Relaxed crystal structures

SrAlSi5O2N7 (P1), relaxed in r2SCAN:
{"group": "P1", "cell": {"a": 4.897, "b": 6.782, "c": 6.814, "alpha": 74.94, "beta": 69.41, "gamma": 68.91}, "sites": [["Sr", "1a", 0, 0, 0], ["Al", "1a", 0.5637, 0.4952, 0.1316], ["Si", "1a", 0.065, 0.2982, 0.3182], ["Si", "1a", 0.2277, 0.8231, 0.4648], ["Si", "1a", 0.2449, 0.4329, 0.8385], ["Si", "1a", 0.5581, 0.1079, 0.518], ["Si", "1a", 0.7322, 0.624, 0.6439], ["O", "1a", 0.3531, 0.7394, 0.2334], ["O", "1a", 0.8157, 0.4651, 0.4758], ["N", "1a", 0.0548, 0.651, 0.6694], ["N", "1a", 0.3768, 0.193, 0.754], ["N", "1a", 0.4328, 0.2638, 0.3018], ["N", "1a", 0.5072, 0.5268, 0.8728], ["N", "1a", 0.5132, 0.8595, 0.5328], ["N", "1a", 0.958, 0.0652, 0.4276], ["N", "1a", 0.9814, 0.4039, 0.0828]]}

SrLaTa2O3N3 (P1), relaxed in r2SCAN:
{"group": "P1", "cell": {"a": 5.646, "b": 5.652, "c": 8.292, "alpha": 89.95, "beta": 89.92, "gamma": 89.09}, "sites": [["Sr", "1a", 0, 0, 0], ["Sr", "1a", 0.5019, 0.5237, 0.4972], ["La", "1a", 0.505, 0.4974, 0.9989], ["La", "1a", 1.0023, 0.0331, 0.5009], ["Ta", "1a", 0.0063, 0.5191, 0.755], ["Ta", "1a", 0.4925, 0, 0.7563], ["Ta", "1a", 0.505, 0.0224, 0.2557], ["Ta", "1a", 0.9945, 0.5061, 0.2555], ["O", "1a", 0.1999, 0.2154, 0.7583], ["O", "1a", 0.214, 0.2238, 0.2126], ["O", "1a", 0.2932, 0.7127, 0.2142], ["O", "1a", 0.7055, 0.2941, 0.7195], ["O", "1a", 0.786, 0.8013, 0.7069], ["O", "1a", 0.7949, 0.8043, 0.2647], ["N", "1a", 0.0307, 0.4905, 0.4858], ["N", "1a", 0.2871, 0.7149, 0.7561], ["N", "1a", 0.4413, 0.0126, 0.4845], ["N", "1a", 0.53, 0.0046, 0.9855], ["N", "1a", 0.7158, 0.2934, 0.2516], ["N", "1a", 0.9438, 0.5239, 0.985]]}

SrLaTa2O3N3 (Pc), relaxed in r2SCAN:
{"group": "Pc", "cell": {"a": 5.739, "b": 5.707, "c": 9.915, "beta": 125.34}, "sites": [["Sr", "2a", 0, 0.2427, 0], ["La", "2a", 0.4886, 0.2706, 0.5009], ["Ta", "2a", 0.2197, 0.247, 0.7427], ["Ta", "2a", 0.7652, 0.2489, 0.2577], ["O", "2a", 0.4453, 0.487, 0.1983], ["O", "2a", 0.4734, 0.0202, 0.6968], ["O", "2a", 0.5519, 0.2635, 0.9836], ["N", "2a", 0.0108, 0.4891, 0.7694], ["N", "2a", 0.044, 0.0184, 0.2731], ["N", "2a", 0.9234, 0.2467, 0.4889]]}

Zn2TiON2 (P63mc), relaxed in r2SCAN:
{"group": "P6_3mc", "cell": {"a": 9.765, "c": 5.183}, "sites": [["Zn", "6c", 0.1118, 0.8882, 0.0069], ["Zn", "6c", 0.7776, 0.2224, 0], ["Ti", "6c", 0.4442, 0.5558, -0.0042], ["O", "6c", 0.1099, 0.8901, 0.3917], ["N", "6c", 0.7742, 0.2258, 0.3926], ["N", "6c", 0.4492, 0.5508, 0.3661]]}

Zn2GeON2 (P63mc), relaxed in r2SCAN:
{"group": "P6_3mc", "cell": {"a": 9.583, "c": 5.191}, "sites": [["Zn", "6c", 0.1125, 0.8875, 0.0099], ["Zn", "6c", 0.7764, 0.2236, 0.003], ["Ge", "6c", 0.4435, 0.5565, -0.001], ["O", "6c", 0.1105, 0.8895, 0.3913], ["N", "6c", 0.7716, 0.2284, 0.3937], ["N", "6c", 0.4532, 0.5468, 0.3581]]}
